Relaxed structures: La2Cl5At

One point defect at a time was put into La2Cl5At: Cl vacancy (site 1 of 5); La vacancy (next to 1 At and 8 Cl); At interstitial. The perfect cell has 32 atoms. Its lattice was held, and the atoms relaxed.

La2Cl5At (Pm), relaxed in r2SCAN:
{"group": "Pm", "cell": {"a": 7.472, "b": 4.418, "c": 7.888, "beta": 115.54}, "sites": [["At", "1a", 0.5537, 0, 0.5992], ["Cl", "1a", 0.4208, 0, 0.0656], ["Cl", "1a", 0.9206, 0, 0.359], ["Cl", "1b", 0.0109, 0.5, 0.7469], ["Cl", "1b", 0.2158, 0.5, 0.239], ["Cl", "1b", 0.734, 0.5, 0.9992], ["La", "1a", 0.9963, 0, 0.9944], ["La", "1b", 0.6503, 0.5, 0.3259]]}

La2Cl5At (Pm), relaxed in PBEsol:
{"group": "Pm", "cell": {"a": 7.369, "b": 4.357, "c": 7.755, "beta": 115.97}, "sites": [["At", "1a", 0.553, 0, 0.5992], ["Cl", "1a", 0.4206, 0, 0.0648], ["Cl", "1a", 0.9238, 0, 0.3599], ["Cl", "1b", 0.0072, 0.5, 0.7444], ["Cl", "1b", 0.2177, 0.5, 0.2409], ["Cl", "1b", 0.7322, 0.5, 0.9972], ["La", "1a", 0.9958, 0, 0.9957], ["La", "1b", 0.6522, 0.5, 0.3269]]}

La2Cl5At (Pm), relaxed in r2SCAN+rVV10:
{"group": "Pm", "cell": {"a": 7.348, "b": 4.413, "c": 7.779, "beta": 115.32}, "sites": [["At", "1b", 0.5482, 0.5, 0.6015], ["Cl", "1a", 0.0127, 0, 0.7428], ["Cl", "1a", 0.2156, 0, 0.2402], ["Cl", "1a", 0.7308, 0, 0.9972], ["Cl", "1b", 0.4225, 0.5, 0.0631], ["Cl", "1b", 0.9247, 0.5, 0.361], ["La", "1a", 0.652, 0, 0.3294], ["La", "1b", 0.996, 0.5, 0.994]]}

A neutral Cl vacancy (site 1 of 5) in La2Cl5At (Pm), 32-atom cell, spin-polarized, relaxed in r2SCAN:
31
Lattice="0 -8.8356 0 4.0148 -4.4178 7.1491 -10.9278 0 7.0308" pbc="T T T"
Cl 0.753 -6.624 1.649
Cl 0.753 -2.211 1.649
Cl -1.82 -4.418 2.534
Cl -1.841 -8.836 2.564
At -5.395 -8.836 4.227
At 1.983 -8.836 4.276
At -5.384 -4.418 4.332
At 2.009 -4.418 4.269
Cl -2.457 -6.563 5.306
Cl -2.457 -2.273 5.306
La -3.305 -8.836 6.916
Cl 2.017 -11.071 7.115
Cl 2.017 -6.6 7.115
Cl -5.375 -6.779 7.2
La -3.501 -4.418 7.179
Cl -5.375 -2.057 7.2
Cl -8.048 -8.836 7.473
Cl -8.018 -4.418 7.456
Cl -0.458 -8.836 7.582
Cl -0.58 -4.418 7.632
Cl -2.646 -10.956 8.849
Cl -2.646 -6.715 8.849
La -7.284 -6.656 9.373
La -7.284 -2.18 9.373
La 0.294 -11.038 9.468
La 0.294 -6.633 9.468
Cl -5.318 -4.418 9.605
Cl -5.971 -10.992 12.288
Cl -5.971 -6.68 12.288
La -6.938 -8.836 14.08
La -6.922 -4.418 14.071

A neutral Cl vacancy (site 1 of 5) in La2Cl5At (Pm), 32-atom cell, spin-polarized, relaxed in PBEsol:
31
Lattice="0 -8.7146 0 3.9386 -4.3573 6.9913 -10.799 0 6.9197" pbc="T T T"
Cl 0.748 -6.528 1.636
Cl 0.748 -2.186 1.636
Cl -1.796 -8.715 2.516
Cl -1.778 -4.357 2.491
At -5.349 -8.715 4.156
At 1.959 -8.715 4.172
At -5.338 -4.357 4.244
At 1.954 -4.357 4.181
Cl -2.46 -6.474 5.177
Cl -2.46 -2.241 5.177
La -3.304 -8.715 6.801
Cl 1.967 -10.916 6.948
Cl 1.967 -6.513 6.948
La -3.47 -4.357 7.03
Cl -5.336 -6.661 7.054
Cl -5.336 -2.054 7.054
Cl -7.929 -4.357 7.325
Cl -7.934 -8.715 7.373
Cl -0.474 -8.715 7.42
Cl -0.58 -4.357 7.465
Cl -2.632 -10.816 8.684
Cl -2.632 -6.613 8.684
La -7.2 -6.533 9.209
La -7.2 -2.182 9.209
La 0.267 -10.886 9.278
La 0.267 -6.543 9.278
Cl -5.262 -4.357 9.451
Cl -5.938 -10.852 12.048
Cl -5.938 -6.577 12.048
La -6.9 -8.715 13.826
La -6.873 -4.357 13.827

A neutral Cl vacancy (site 1 of 5) in La2Cl5At (Pm), 32-atom cell, spin-polarized, relaxed in r2SCAN+rVV10:
31
Lattice="0 -8.8257 0 3.9564 -4.4129 7.0678 -10.7384 0 6.9338" pbc="T T T"
Cl 0.744 -6.618 1.647
Cl 0.744 -2.208 1.647
Cl -1.779 -8.826 2.542
Cl -1.757 -4.413 2.513
At -5.365 -8.826 4.174
At 1.92 -8.826 4.244
At 1.94 -4.413 4.229
At -5.344 -4.413 4.274
Cl -2.387 -6.562 5.208
Cl -2.387 -2.263 5.208
La -3.273 -8.826 6.837
Cl 1.983 -11.055 7.021
Cl 1.983 -6.596 7.021
Cl -5.302 -6.738 7.065
La -3.433 -4.413 7.068
Cl -5.302 -2.087 7.065
Cl -7.879 -8.826 7.369
Cl -7.858 -4.413 7.363
Cl -0.439 -8.826 7.479
Cl -0.55 -4.413 7.525
Cl -2.619 -10.946 8.748
Cl -2.619 -6.705 8.748
La -7.127 -6.649 9.279
La -7.127 -2.177 9.279
La 0.297 -11.024 9.374
La 0.297 -6.627 9.374
Cl -5.184 -4.413 9.516
Cl -5.813 -10.977 12.117
Cl -5.813 -6.675 12.117
La -6.801 -8.826 13.91
La -6.788 -4.413 13.898

A neutral La vacancy (next to 1 At and 8 Cl) in La2Cl5At (Pm), 32-atom cell, spin-polarized, relaxed in r2SCAN:
31
Lattice="0 -8.8356 0 4.0148 -4.4178 7.1491 -10.9278 0 7.0308" pbc="T T T"
Cl 0.934 -6.282 2.12
Cl 0.934 -2.553 2.12
Cl -1.957 -8.836 2.567
Cl -1.915 -4.418 2.605
At -5.479 -8.836 4.207
At -5.46 -4.418 4.181
At 1.5 -8.836 4.29
At 1.916 -4.418 4.534
Cl -2.519 -6.621 5.253
Cl -2.519 -2.215 5.253
La -3.455 -8.836 7
Cl -5.434 -6.628 7.027
La -3.452 -4.418 6.99
Cl -5.434 -2.207 7.027
Cl 2.127 -10.87 7.083
Cl 2.127 -6.801 7.083
La -10.779 -4.418 7.065
Cl -0.568 -8.836 7.514
Cl -7.866 -4.418 7.532
Cl -0.489 -4.418 7.458
Cl -8.081 -8.836 7.881
Cl -2.627 -11.082 8.733
Cl -2.627 -6.589 8.733
La 0.327 -11.061 9.319
La 0.327 -6.611 9.319
La -7.072 -11.004 9.393
La -7.072 -6.667 9.393
Cl -5.116 -8.836 9.5
Cl -5.241 -4.418 9.66
Cl -6.127 -10.709 12.096
Cl -6.127 -6.962 12.096

A neutral La vacancy (next to 1 At and 8 Cl) in La2Cl5At (Pm), 32-atom cell, spin-polarized, relaxed in PBEsol:
31
Lattice="0 -8.7146 0 3.9386 -4.3573 6.9913 -10.799 0 6.9197" pbc="T T T"
Cl 0.91 -6.222 2.105
Cl 0.91 -2.492 2.105
Cl -1.94 -8.715 2.499
Cl -1.89 -4.357 2.543
At -5.436 -8.715 4.114
At -5.419 -4.357 4.1
At 1.548 -8.715 4.23
At 2.062 -4.357 4.415
Cl -2.553 -6.533 5.112
Cl -2.553 -2.182 5.112
Cl 2.051 -10.716 6.899
La -3.461 -8.715 6.86
Cl 2.051 -6.713 6.899
Cl -5.412 -6.541 6.877
La -3.455 -4.357 6.856
Cl -5.412 -2.174 6.877
La -10.672 -4.357 6.969
Cl -0.597 -8.715 7.338
Cl -0.529 -4.357 7.281
Cl -7.792 -4.357 7.439
Cl -8.011 -8.715 7.774
Cl -2.624 -10.92 8.558
Cl -2.624 -6.509 8.558
La 0.276 -10.907 9.128
La 0.276 -6.522 9.128
La -6.995 -10.866 9.256
Cl -5.061 -8.715 9.345
La -6.995 -6.563 9.256
Cl -5.14 -4.357 9.463
Cl -6.023 -10.574 11.917
Cl -6.023 -6.855 11.917

A neutral La vacancy (next to 1 At and 8 Cl) in La2Cl5At (Pm), 32-atom cell, spin-polarized, relaxed in r2SCAN+rVV10:
31
Lattice="0 -8.8257 0 3.9564 -4.4129 7.0678 -10.7384 0 6.9338" pbc="T T T"
Cl 0.897 -6.316 2.098
Cl 0.897 -2.51 2.098
Cl -1.874 -8.826 2.517
Cl -1.852 -4.413 2.567
At -5.426 -8.826 4.147
At -5.407 -4.413 4.126
At 1.399 -8.826 4.3
At 1.901 -4.413 4.486
Cl -2.446 -6.617 5.144
Cl -2.446 -2.209 5.144
La -3.4 -8.826 6.893
Cl -5.36 -6.626 6.912
La -3.394 -4.413 6.889
Cl -5.36 -2.2 6.912
Cl 2.089 -10.874 6.973
Cl 2.089 -6.778 6.973
La -10.596 -4.413 6.968
Cl -0.542 -8.826 7.418
Cl -7.724 -4.413 7.448
Cl -0.469 -4.413 7.352
Cl -7.956 -8.826 7.792
Cl -2.586 -11.065 8.621
Cl -2.586 -6.586 8.621
La 0.331 -11.053 9.235
La 0.331 -6.598 9.235
La -6.942 -10.997 9.296
La -6.942 -6.654 9.296
Cl -5.003 -8.826 9.397
Cl -5.104 -4.413 9.542
Cl -5.94 -10.709 11.968
Cl -5.94 -6.942 11.968

A neutral At interstitial in La2Cl5At (Pm), 32-atom cell, spin-polarized, relaxed in r2SCAN:
33
Lattice="0 -8.8356 0 4.0148 -4.4178 7.1491 -10.9278 0 7.0308" pbc="T T T"
Cl 0.891 -2.209 1.824
Cl -1.931 -8.878 2.527
Cl -1.931 -4.375 2.527
At -5.563 -8.947 4.137
At -5.563 -4.306 4.137
At 2.328 -8.912 4.338
At 2.328 -4.341 4.338
At -0.297 -6.627 4.935
Cl -3.157 -6.627 5.129
Cl -2.553 -2.209 5.275
La -3.569 -8.897 6.982
La -3.569 -4.356 6.982
Cl -5.507 -2.209 6.998
La -10.789 -8.838 7.07
Cl -5.56 -6.627 7.051
La -10.789 -4.416 7.07
Cl 2.179 -11.045 7.206
Cl 2.23 -6.627 7.178
Cl -0.582 -8.976 7.572
Cl -7.916 -8.873 7.59
Cl -7.916 -4.381 7.59
Cl -0.582 -4.278 7.572
Cl -2.651 -6.627 8.525
Cl -2.789 -11.045 8.775
Cl -9.955 -6.627 8.751
La 0.218 -6.627 9.307
La -7.043 -11.045 9.411
La 0.163 -11.045 9.393
La -7.074 -6.627 9.422
Cl -5.16 -8.811 9.607
Cl -5.16 -4.442 9.607
Cl -5.757 -11.045 12.459
Cl -5.789 -6.627 12.452

A neutral At interstitial in La2Cl5At (Pm), 32-atom cell, spin-polarized, relaxed in PBEsol:
33
Lattice="0 -8.7146 0 3.9386 -4.3573 6.9913 -10.799 0 6.9197" pbc="T T T"
Cl 0.952 -6.536 1.687
Cl 0.89 -2.179 1.789
Cl -1.882 -8.753 2.475
Cl -1.882 -4.319 2.475
At -5.486 -8.814 4.072
At -5.486 -4.258 4.072
At 2.247 -8.781 4.239
At 2.247 -4.291 4.239
At -0.302 -6.536 4.824
Cl -3.119 -6.536 5.045
Cl -2.553 -2.179 5.15
La -3.541 -8.772 6.868
Cl -5.5 -6.536 6.911
La -3.541 -4.3 6.868
Cl -5.455 -2.179 6.862
Cl 2.113 -10.893 7.029
La -10.677 -8.717 6.961
Cl 2.174 -6.536 7.018
La -10.677 -4.355 6.961
Cl -0.599 -8.84 7.41
Cl -7.828 -8.744 7.45
Cl -7.828 -4.328 7.45
Cl -0.599 -4.231 7.41
Cl -2.64 -6.536 8.404
Cl -2.761 -10.893 8.625
La 0.202 -6.536 9.128
La -6.966 -10.893 9.248
La 0.154 -10.893 9.198
La -7 -6.536 9.262
Cl -5.103 -8.694 9.447
Cl -5.103 -4.378 9.447
Cl -5.759 -10.893 12.187
Cl -5.776 -6.536 12.187

A neutral At interstitial in La2Cl5At (Pm), 32-atom cell, spin-polarized, relaxed in r2SCAN+rVV10:
33
Lattice="0 -8.8257 0 3.9564 -4.4129 7.0678 -10.7384 0 6.9338" pbc="T T T"
Cl 0.949 -6.619 1.716
Cl 0.875 -2.206 1.819
Cl -1.856 -8.861 2.499
Cl -1.856 -4.378 2.499
At -5.524 -8.941 4.088
At -5.524 -4.298 4.088
At 2.249 -8.914 4.303
At 2.249 -4.325 4.303
At -0.316 -6.619 4.893
Cl -3.148 -6.619 5.036
Cl -2.477 -2.206 5.16
La -3.5 -8.884 6.878
La -3.5 -4.354 6.878
Cl -5.413 -2.206 6.89
La -10.6 -8.827 6.975
Cl -5.485 -6.619 6.953
La -10.6 -4.411 6.975
Cl 2.142 -11.032 7.108
Cl 2.19 -6.619 7.085
Cl -0.544 -8.965 7.465
Cl -7.76 -8.866 7.49
Cl -7.76 -4.372 7.49
Cl -0.544 -4.274 7.465
Cl -2.597 -6.619 8.417
Cl -2.738 -11.032 8.665
La 0.235 -6.619 9.23
La -6.892 -11.032 9.321
La 0.163 -11.032 9.275
La -6.939 -6.619 9.342
Cl -5.032 -8.796 9.507
Cl -5.032 -4.443 9.507
Cl -5.609 -11.032 12.27
Cl -5.653 -6.619 12.263
